Relaxed structures from a DFT study of Cu on C's site in SiC (P63mc)

They can include metastable forms and reference structures, such as a clean host or a free molecule. Learned potentials proposed many of the starting structures, and made any amorphous part.

A periodic cell (C47CuSi48, charge +2, atomic moments summing to 0.6 μB), relaxed in r2SCAN:
96
Lattice="0 0 10.0772 9.2335 5.3309 0 0 10.6619 0" pbc="T T T"
Si 4.607 2.668 0.004
Si 3.066 5.334 0
Si 1.548 8.003 0.001
Si 4.616 7.997 0.005
Si 3.08 10.65 0.007
Si 6.152 10.668 -0.001
Si 9.226 10.672 0.004
Cu 0.162 10.576 1.708
C 1.552 2.667 1.889
C 4.617 2.665 1.893
C 0.003 5.337 1.894
C 3.069 5.328 1.887
C 6.125 5.346 1.876
C 1.555 7.978 1.902
C 4.622 7.996 1.895
C 7.682 8 1.88
C 3.13 10.664 1.905
C 6.172 10.66 1.886
C 7.703 13.32 1.881
Si 4.591 4.433 2.529
Si 1.541 4.468 2.533
Si 0.007 7.104 2.543
Si 3.105 7.081 2.536
Si 6.145 7.114 2.531
Si 4.669 9.764 2.536
Si 7.698 9.798 2.528
Si 3.091 12.436 2.549
Si 6.142 12.43 2.533
Si 7.522 4.369 2.571
Si 9.229 7.296 2.603
Si 1.813 9.638 2.719
C 0.003 1.79 4.44
C 1.542 4.443 4.42
C 4.614 4.439 4.414
C 7.691 4.442 4.416
C 0.009 7.11 4.429
C 3.088 7.097 4.424
C 6.157 7.111 4.416
C 4.633 9.773 4.426
C 7.699 9.78 4.414
C 3.082 12.433 4.434
C 6.158 12.438 4.418
C 1.595 9.745 4.526
Si 6.136 5.34 5.039
Si 7.679 8.015 5.046
Si 0.016 10.657 5.029
Si 7.698 13.311 5.044
Si 1.561 2.677 5.056
Si 0.005 5.329 5.05
Si 3.082 5.325 5.053
Si 1.559 7.958 5.086
Si 4.621 7.997 5.052
Si 3.123 10.67 5.09
Si 6.165 10.665 5.053
Si 4.623 13.329 5.052
C 1.538 2.673 6.934
C 4.615 2.668 6.936
C 3.072 5.329 6.936
C 6.134 5.329 6.908
C 9.224 5.335 6.929
C 4.614 8 6.934
C 7.686 8.02 6.913
C 6.155 10.669 6.936
C 9.232 10.664 6.934
C 7.686 13.326 6.922
C 1.547 7.981 6.951
C 3.094 10.665 6.958
Si 1.56 0.902 7.522
Si 7.643 6.251 7.483
Si 0 8.856 7.511
Si 3.082 3.559 7.567
Si 6.15 3.557 7.553
Si 1.537 6.21 7.576
Si 4.603 6.224 7.559
Si 3.083 8.883 7.572
Si 6.146 8.897 7.562
Si 9.23 8.893 7.557
Si 7.694 11.548 7.562
Si 4.627 11.56 7.578
C 1.539 0.9 9.447
C 7.606 6.269 9.36
C 9.223 14.194 9.425
C 3.07 3.556 9.462
C 6.149 3.56 9.451
C 1.531 6.227 9.468
C 4.599 6.224 9.454
C 3.077 8.887 9.466
C 6.147 8.897 9.456
C 9.226 8.892 9.454
C 4.609 11.555 9.47
C 7.69 11.556 9.456
Si 9.142 5.363 9.645
Si 1.526 2.683 10.071
Si 6.125 5.333 10.056
Si 7.681 8.019 10.057
Si 7.675 13.326 10.064
